Relaxed structures from a DFT study of Ni on Ge's site at the 90° Shockley partial in Ge (Fd-3m)

They can include metastable forms and reference structures, such as a clean host or a free molecule. Learned potentials proposed many of the starting structures, and made any amorphous part.

The defect in the dipole's cell (Ge575Ni, charge -2), relaxed in r2SCAN:
576
Lattice="19.6782 -19.7375 0.0104 21.9969 19.7375 -0.0297 0 0 16.0607" pbc="T T T"
Ge 20.493 -16.857 0.014
Ge 22.775 -16.016 0.013
Ge 15.71 -13.597 0.008
Ge 22.69 -13.557 0.009
Ge 18.03 -12.752 0.011
Ge 24.97 -12.686 0.007
Ge 11.002 -10.316 0.016
Ge 18.014 -10.282 0.008
Ge 24.953 -10.241 0.003
Ge 20.338 -9.454 0.006
Ge 20.381 -6.989 0.007
Ge 27.29 -6.971 -0.007
Ge 15.732 -6.165 0.002
Ge 22.708 -6.159 0.001
Ge 29.596 -6.155 0.015
Ge 8.612 -6.146 0.009
Ge 36.331 -3.818 -0.008
Ge 8.528 -3.668 -0.002
Ge 15.84 -3.694 0.002
Ge 22.828 -3.696 0.001
Ge 29.676 -3.702 0.018
Ge 3.826 -2.874 0.021
Ge 18.214 -2.882 0.001
Ge 25.164 -2.864 -0.01
Ge 18.532 -0.428 0.008
Ge 1.121 0.414 0.031
Ge 35.471 2.757 -0.019
Ge 7.668 2.921 -0.005
Ge 21.155 2.868 0.001
Ge 14.355 3.02 0.016
Ge 30.595 3.6 0.008
Ge 23.501 3.699 0
Ge 37.774 3.669 -0.009
Ge 16.658 3.764 0.003
Ge 30.624 6.092 0.023
Ge 16.718 6.201 0.005
Ge 23.609 6.162 -0.001
Ge 32.978 6.912 -0.014
Ge 19.025 7.003 -0.002
Ge 25.95 6.974 0.001
Ge 25.98 9.444 -0.002
Ge 12.156 9.466 -0.016
Ge 19.046 9.45 0.001
Ge 14.455 10.265 0.02
Ge 21.35 10.281 -0.007
Ge 28.313 10.263 0.009
Ge 14.428 12.699 0.049
Ge 21.313 12.738 -0.009
Ge 28.287 12.741 -0.004
Ge 16.724 13.495 -0.008
Ge 23.617 13.565 -0.011
Ge 23.52 16.026 -0.013
Ge 18.894 16.831 -0.016
Ge 31.962 -2.838 0.132
Ge 3.489 -0.411 0.083
Ge 7.948 0.451 0.072
Ge 13.925 0.641 0.275
Ge 32.598 -0.437 0.554
Ge 11.604 0.65 1.306
Ge 34.8 -0.63 1.775
Ge 11.039 3.003 1.841
Ge 12.198 -6.088 1.942
Ge 12.236 -3.581 1.875
Ge 24.36 0.407 1.935
Ge 8.713 7.077 1.936
Ge 17.024 -16.865 2.013
Ge 19.32 -16.022 2.022
Ge 19.222 -13.564 2.015
Ge 26.121 -13.521 1.998
Ge 14.488 -12.812 2.015
Ge 21.526 -12.733 2.014
Ge 14.496 -10.312 2.009
Ge 21.501 -10.274 2.01
Ge 28.379 -10.238 1.981
Ge 16.835 -9.471 2.018
Ge 30.692 -9.478 2
Ge 9.835 -9.444 2.024
Ge 23.805 -9.434 2.011
Ge 30.692 -7.058 2.004
Ge 16.878 -6.989 2.021
Ge 23.844 -6.981 2.009
Ge 9.843 -6.933 2.012
Ge 19.224 -6.172 2.016
Ge 26.154 -6.157 2.001
Ge 5.031 -3.684 2.034
Ge 19.34 -3.703 2.019
Ge 26.262 -3.703 2.001
Ge 35.236 -3.017 2.017
Ge 21.692 -2.874 2.006
Ge 28.576 -2.893 2.028
Ge 7.355 -2.825 2.044
Ge 14.682 -2.819 1.987
Ge 21.985 -0.419 1.989
Ge 28.86 -0.431 1.959
Ge 17.496 0.421 2.037
Ge 39.345 0.408 1.972
Ge 4.258 2.889 2.014
Ge 17.718 2.878 2.014
Ge 24.653 2.863 2.001
Ge 34.141 3.499 1.986
Ge 27.04 3.648 1.996
Ge 20.04 3.701 2.01
Ge 6.503 3.773 1.98
Ge 13.268 3.9 1.997
Ge 34.145 6.025 1.988
Ge 27.123 6.13 2.002
Ge 20.145 6.158 2.006
Ge 13.295 6.306 2.009
Ge 29.482 6.934 2.042
Ge 15.605 7.037 2.012
Ge 22.464 6.993 2.004
Ge 29.498 9.433 2.021
Ge 15.608 9.465 2.022
Ge 22.498 9.455 2.004
Ge 17.906 10.273 2.011
Ge 24.819 10.282 2.002
Ge 17.867 12.713 2.01
Ge 24.793 12.749 2
Ge 20.151 13.555 2
Ge 27.114 13.585 2.003
Ge 20.051 16.006 1.991
Ge 22.328 16.848 1.992
Ge 22 19.31 1.997
Ge 32.973 -6.24 2.087
Ge 32.954 -3.809 2.128
Ge 15.181 -0.387 2.084
Ge 4.665 0.437 2.089
Ge 31.673 2.753 2.087
Ge 7.081 -0.353 2.197
Ge 31.178 0.32 2.394
Ge 11.742 -0.357 3.61
Ge 35.792 0.348 3.836
Ge 11.133 -2.766 3.91
Ge 38.19 -0.436 3.948
Ge 27.691 0.381 3.933
Ge 9.882 3.859 3.862
Ge 9.869 6.283 3.92
Ge 20.5 -16.851 4.029
Ge 22.781 -16.01 4.031
Ge 15.718 -13.592 4.018
Ge 22.683 -13.558 4.022
Ge 18.038 -12.755 4.023
Ge 24.972 -12.724 4.016
Ge 11.003 -10.313 4.027
Ge 18.019 -10.287 4.021
Ge 24.94 -10.279 4.014
Ge 20.341 -9.461 4.019
Ge 27.232 -9.456 3.997
Ge 13.332 -9.437 4.008
Ge 20.383 -6.998 4.018
Ge 27.243 -7.028 4.007
Ge 13.352 -6.93 3.986
Ge 29.552 -6.29 4.009
Ge 22.703 -6.163 4.015
Ge 8.683 -6.056 4.031
Ge 15.716 -6.135 4.027
Ge 29.584 -3.883 4.019
Ge 36.339 -3.781 4.042
Ge 15.795 -3.652 4.034
Ge 22.817 -3.705 4.011
Ge 8.671 -3.534 4.024
Ge 3.798 -2.883 4.031
Ge 18.192 -2.866 4.029
Ge 25.141 -2.878 4.004
Ge 3.467 -0.419 4.035
Ge 25.373 -0.421 3.985
Ge 1.137 0.424 4.008
Ge 20.882 0.413 4.032
Ge 28.166 2.817 4.036
Ge 35.474 2.816 3.972
Ge 14.291 2.909 3.981
Ge 21.162 2.868 4.016
Ge 7.616 3.019 4.015
Ge 16.604 3.709 4.017
Ge 23.508 3.698 4.005
Ge 37.796 3.676 3.987
Ge 16.696 6.163 4.017
Ge 23.618 6.166 4.007
Ge 32.993 6.914 4.007
Ge 19.008 6.977 4.013
Ge 25.962 6.984 4.003
Ge 12.157 7.079 4.014
Ge 19.037 9.427 4.012
Ge 12.152 9.498 4.019
Ge 25.998 9.464 4.006
Ge 14.464 10.257 4.034
Ge 21.339 10.269 4.011
Ge 28.335 10.307 4.015
Ge 21.305 12.727 4.007
Ge 28.334 12.8 4.007
Ge 16.724 13.517 4.027
Ge 23.607 13.556 4.005
Ge 23.502 16.014 3.999
Ge 18.903 16.846 4.001
Ge 18.508 -0.412 4.085
Ge 14.037 0.445 4.064
Ge 30.611 3.573 4.134
Ge 30.635 6.079 4.08
Ge 14.445 12.682 4.06
Ge 31.814 -2.985 4.171
Ge 8.047 0.63 4.301
Ge 31.239 -0.634 4.713
Ge 10.358 0.642 5.342
Ge 28.929 -0.631 5.763
Ge 10.918 2.985 5.87
Ge 17.005 -16.867 6.035
Ge 19.309 -16.031 6.038
Ge 19.215 -13.57 6.035
Ge 26.117 -13.507 6.039
Ge 14.545 -12.751 6.029
Ge 21.52 -12.743 6.033
Ge 14.523 -10.271 6.015
Ge 21.491 -10.285 6.031
Ge 28.385 -10.252 6
Ge 16.857 -9.452 6.026
Ge 23.795 -9.455 6.022
Ge 30.684 -9.452 6.035
Ge 9.836 -9.449 6.037
Ge 16.894 -6.981 6.023
Ge 23.823 -7.006 6.025
Ge 30.683 -7.031 6.042
Ge 9.844 -6.942 6.035
Ge 19.237 -6.168 6.025
Ge 26.128 -6.197 6.017
Ge 12.193 -6.095 6.011
Ge 26.195 -3.761 6.02
Ge 5.013 -3.703 6.029
Ge 19.352 -3.706 6.024
Ge 12.224 -3.59 5.986
Ge 28.497 -3.012 6.004
Ge 21.702 -2.874 6.022
Ge 35.178 -2.923 6.024
Ge 7.317 -2.821 6.021
Ge 34.909 -0.45 5.951
Ge 21.995 -0.421 6.033
Ge 24.328 0.423 6.011
Ge 39.358 0.408 5.952
Ge 4.261 2.902 6.029
Ge 17.702 2.872 6.029
Ge 24.635 2.877 6.021
Ge 13.228 3.745 5.998
Ge 20.034 3.691 6.02
Ge 27.008 3.687 6.018
Ge 34.309 3.654 6.024
Ge 6.512 3.795 6.043
Ge 34.222 6.132 6.014
Ge 13.263 6.192 6.006
Ge 20.141 6.152 6.02
Ge 27.106 6.158 6.02
Ge 15.571 6.991 6.025
Ge 22.464 6.983 6.016
Ge 29.46 6.971 6.048
Ge 8.727 7.052 5.956
Ge 15.592 9.432 6.037
Ge 22.496 9.446 6.016
Ge 29.491 9.457 6.028
Ge 17.897 10.241 6.019
Ge 24.818 10.269 6.014
Ge 17.872 12.682 6.016
Ge 24.787 12.737 6.01
Ge 20.15 13.555 6.013
Ge 27.104 13.57 6.013
Ge 20.061 16.013 6.009
Ge 22.341 16.852 6.01
Ge 22.041 19.32 5.99
Ge 32.984 -6.259 6.081
Ge 32.957 -3.838 6.132
Ge 14.639 -2.817 6.068
Ge 6.798 -0.382 6.13
Ge 4.492 0.433 6.069
Ge 17.329 0.426 6.097
Ge 31.983 2.796 6.132
Ge 14.9 -0.348 6.204
Ge 32.627 0.382 6.421
Ge 10.227 -0.389 7.621
Ge 10.853 -2.803 7.917
Ge 27.945 0.351 7.857
Ge 36.032 0.371 7.94
Ge 9.885 3.846 7.912
Ge 22.775 -16.017 8.046
Ge 15.724 -13.575 8.047
Ge 22.688 -13.559 8.042
Ge 18.043 -12.743 8.046
Ge 24.968 -12.69 8.038
Ge 11.005 -10.306 8.049
Ge 18.018 -10.274 8.042
Ge 24.947 -10.246 8.034
Ge 13.342 -9.462 8.027
Ge 20.341 -9.451 8.039
Ge 27.249 -9.425 8.009
Ge 13.379 -6.972 8.002
Ge 20.38 -6.987 8.04
Ge 27.277 -6.984 8.025
Ge 15.734 -6.163 8.034
Ge 22.705 -6.16 8.035
Ge 29.584 -6.181 8.047
Ge 8.612 -6.146 8.041
Ge 36.33 -3.8 8.006
Ge 8.529 -3.668 8.029
Ge 15.841 -3.692 8.034
Ge 22.819 -3.698 8.036
Ge 18.216 -2.881 8.034
Ge 25.151 -2.87 8.027
Ge 18.534 -0.428 8.043
Ge 25.526 -0.423 7.96
Ge 38.338 -0.437 7.991
Ge 20.873 0.413 8.026
Ge 28.204 2.82 7.986
Ge 35.508 2.81 8.043
Ge 7.668 2.921 8.026
Ge 21.152 2.867 8.031
Ge 14.354 3.02 8.047
Ge 23.496 3.699 8.029
Ge 37.812 3.695 8.032
Ge 16.657 3.764 8.033
Ge 30.639 6.095 8.037
Ge 16.717 6.202 8.035
Ge 23.607 6.162 8.028
Ge 9.861 6.268 7.966
Ge 32.995 6.924 8.024
Ge 12.16 7.044 8.008
Ge 19.026 6.999 8.028
Ge 25.947 6.977 8.029
Ge 19.048 9.445 8.029
Ge 25.979 9.446 8.027
Ge 12.157 9.466 8.016
Ge 14.461 10.255 8.047
Ge 21.349 10.281 8.023
Ge 28.312 10.267 8.038
Ge 21.314 12.738 8.022
Ge 28.286 12.744 8.025
Ge 16.726 13.503 8.011
Ge 23.618 13.567 8.02
Ge 23.523 16.027 8.019
Ge 18.899 16.832 8.013
Ge 20.492 -16.856 8.05
Ge 29.624 -3.734 8.053
Ge 3.827 -2.872 8.053
Ge 3.489 -0.409 8.118
Ge 1.121 0.415 8.072
Ge 7.948 0.452 8.102
Ge 30.619 3.595 8.063
Ge 14.438 12.685 8.077
Ge 31.939 -2.985 8.181
Ge 13.926 0.64 8.306
Ge 32.5 -0.639 8.688
Ge 11.604 0.649 9.336
Ge 34.791 -0.638 9.774
Ge 12.236 -3.581 9.906
Ge 11.039 3.002 9.872
Ge 26.121 -13.521 10.03
Ge 21.526 -12.734 10.048
Ge 14.496 -10.311 10.044
Ge 21.501 -10.275 10.044
Ge 28.378 -10.239 10.013
Ge 30.69 -9.481 10.033
Ge 23.805 -9.434 10.044
Ge 30.69 -7.06 10.042
Ge 23.843 -6.982 10.042
Ge 9.844 -6.934 10.044
Ge 19.224 -6.172 10.05
Ge 26.154 -6.157 10.034
Ge 12.198 -6.089 9.975
Ge 26.259 -3.703 10.036
Ge 35.23 -3.03 10.031
Ge 21.692 -2.874 10.044
Ge 14.682 -2.819 10.019
Ge 21.991 -0.42 10.03
Ge 28.823 -0.434 9.987
Ge 24.37 0.406 9.986
Ge 39.339 0.405 10.039
Ge 4.258 2.889 10.047
Ge 17.717 2.88 10.045
Ge 24.656 2.862 10.022
Ge 34.151 3.503 10.047
Ge 27.042 3.648 10.019
Ge 20.04 3.701 10.041
Ge 6.503 3.773 10.012
Ge 13.268 3.899 10.028
Ge 34.147 6.029 10.032
Ge 27.122 6.13 10.024
Ge 20.144 6.158 10.037
Ge 13.295 6.305 10.04
Ge 15.605 7.036 10.044
Ge 22.464 6.992 10.035
Ge 8.713 7.075 9.968
Ge 29.5 9.429 10.041
Ge 22.498 9.455 10.034
Ge 17.906 10.271 10.034
Ge 24.819 10.281 10.032
Ge 17.868 12.71 10.031
Ge 24.793 12.748 10.031
Ge 20.151 13.554 10.03
Ge 27.113 13.585 10.033
Ge 20.051 16.006 10.024
Ge 22.328 16.847 10.024
Ge 21.998 19.309 10.041
Ge 17.023 -16.867 10.065
Ge 19.319 -16.023 10.06
Ge 19.221 -13.565 10.053
Ge 14.489 -12.811 10.054
Ge 16.835 -9.471 10.052
Ge 9.836 -9.446 10.059
Ge 16.878 -6.989 10.054
Ge 32.982 -6.282 10.122
Ge 5.032 -3.684 10.065
Ge 19.339 -3.703 10.054
Ge 28.573 -2.895 10.073
Ge 7.356 -2.826 10.075
Ge 15.181 -0.387 10.116
Ge 4.668 0.438 10.122
Ge 17.497 0.421 10.07
Ge 31.677 2.779 10.146
Ge 29.483 6.927 10.065
Ge 15.609 9.464 10.055
Ge 32.968 -3.864 10.191
Ge 7.083 -0.353 10.228
Ge 31.116 0.362 10.399
Ge 11.741 -0.357 11.64
Ge 11.132 -2.767 11.941
Ge 35.669 0.277 11.947
Ge 9.882 3.858 11.893
Ge 24.976 -12.717 12.048
Ge 24.948 -10.27 12.046
Ge 13.326 -9.444 12.043
Ge 27.241 -9.441 12.028
Ge 27.262 -7.007 12.039
Ge 13.35 -6.935 12.018
Ge 22.706 -6.162 12.049
Ge 29.571 -6.25 12.045
Ge 22.824 -3.704 12.046
Ge 25.151 -2.874 12.043
Ge 25.414 -0.42 12.029
Ge 38.125 -0.449 11.989
Ge 1.142 0.423 12.044
Ge 27.747 0.384 12.009
Ge 35.432 2.76 12.044
Ge 14.291 2.909 12.012
Ge 21.166 2.869 12.045
Ge 7.617 3.018 12.046
Ge 37.759 3.646 12.029
Ge 16.604 3.711 12.048
Ge 23.514 3.697 12.034
Ge 16.695 6.165 12.05
Ge 23.62 6.165 12.036
Ge 9.869 6.282 11.952
Ge 19.007 6.98 12.043
Ge 25.966 6.98 12.033
Ge 12.156 7.077 12.044
Ge 19.035 9.431 12.041
Ge 25.999 9.46 12.034
Ge 21.338 10.268 12.041
Ge 28.337 10.299 12.042
Ge 21.303 12.726 12.038
Ge 28.335 12.794 12.035
Ge 16.724 13.505 12.046
Ge 23.606 13.554 12.036
Ge 23.5 16.011 12.031
Ge 18.899 16.844 12.03
Ge 20.503 -16.852 12.065
Ge 22.782 -16.007 12.064
Ge 15.7 -13.617 12.059
Ge 22.687 -13.554 12.055
Ge 18.023 -12.768 12.058
Ge 11 -10.325 12.062
Ge 18.013 -10.297 12.054
Ge 20.337 -9.465 12.052
Ge 20.383 -7.001 12.051
Ge 8.682 -6.058 12.062
Ge 15.713 -6.138 12.059
Ge 29.636 -3.831 12.062
Ge 36.343 -3.8 12.063
Ge 15.794 -3.654 12.066
Ge 8.671 -3.535 12.055
Ge 3.797 -2.885 12.062
Ge 18.19 -2.866 12.061
Ge 3.47 -0.421 12.067
Ge 18.509 -0.412 12.118
Ge 14.036 0.445 12.094
Ge 20.884 0.413 12.068
Ge 28.166 2.831 12.054
Ge 30.623 6.073 12.1
Ge 32.981 6.898 12.051
Ge 12.151 9.496 12.051
Ge 14.464 10.251 12.071
Ge 14.445 12.672 12.108
Ge 31.869 -2.91 12.19
Ge 30.591 3.578 12.212
Ge 8.049 0.63 12.332
Ge 31.549 -0.467 12.709
Ge 10.359 0.642 13.373
Ge 29.119 -0.571 13.8
Ge 10.918 2.984 13.901
Ge 14.505 -10.305 14.046
Ge 28.384 -10.251 14.03
Ge 26.148 -6.172 14.047
Ge 12.191 -6.097 14.041
Ge 26.244 -3.729 14.049
Ge 12.223 -3.592 14.016
Ge 28.552 -2.943 14.041
Ge 34.648 -0.579 14.023
Ge 24.346 0.42 14.046
Ge 39.337 0.393 13.976
Ge 13.229 3.745 14.028
Ge 20.037 3.694 14.05
Ge 13.263 6.191 14.036
Ge 20.142 6.156 14.05
Ge 22.467 6.982 14.046
Ge 8.727 7.053 13.986
Ge 22.497 9.445 14.046
Ge 17.896 10.244 14.05
Ge 24.82 10.266 14.044
Ge 17.868 12.684 14.047
Ge 24.787 12.734 14.04
Ge 20.147 13.552 14.044
Ge 27.105 13.564 14.042
Ge 20.054 16.009 14.041
Ge 22.334 16.85 14.039
Ge 22.029 19.317 14.013
Ge 16.995 -16.881 14.066
Ge 19.299 -16.037 14.068
Ge 19.213 -13.575 14.066
Ge 26.119 -13.506 14.069
Ge 14.497 -12.798 14.061
Ge 21.519 -12.742 14.064
Ge 21.495 -10.282 14.061
Ge 9.833 -9.453 14.069
Ge 16.841 -9.47 14.057
Ge 30.682 -9.45 14.064
Ge 23.801 -9.445 14.053
Ge 16.887 -6.994 14.054
Ge 23.839 -6.994 14.055
Ge 30.682 -7.03 14.074
Ge 9.842 -6.946 14.065
Ge 19.231 -6.175 14.055
Ge 32.971 -6.243 14.115
Ge 5.013 -3.708 14.059
Ge 19.351 -3.711 14.054
Ge 35.206 -2.97 14.056
Ge 21.702 -2.875 14.053
Ge 7.316 -2.822 14.051
Ge 14.636 -2.818 14.099
Ge 22.006 -0.422 14.064
Ge 4.496 0.433 14.099
Ge 17.326 0.427 14.127
Ge 4.264 2.901 14.06
Ge 17.704 2.872 14.059
Ge 24.639 2.876 14.051
Ge 34.159 3.512 14.064
Ge 27.008 3.683 14.051
Ge 6.514 3.796 14.073
Ge 34.172 6.034 14.05
Ge 27.107 6.154 14.052
Ge 15.571 6.992 14.058
Ge 29.461 6.967 14.081
Ge 15.591 9.432 14.075
Ge 29.489 9.451 14.058
Ge 32.956 -3.822 14.17
Ge 6.801 -0.383 14.16
Ge 14.898 -0.348 14.234
Ge 31.801 2.529 14.177
Ni 32.636 0.415 14.462
Ge 10.228 -0.39 15.652
Ge 10.852 -2.803 15.947
Ge 35.963 0.316 15.916
Ge 27.999 0.357 15.875
Ge 9.885 3.846 15.942
Ge 27.254 -9.415 16.038
Ge 13.377 -6.976 16.031
Ge 25.563 -0.421 15.989
Ge 38.298 -0.444 16.002
Ge 20.869 0.414 16.049
Ge 28.199 2.829 16.032
Ge 9.861 6.269 15.995
Ge 12.16 7.044 16.038
Ge 13.336 -9.468 16.054
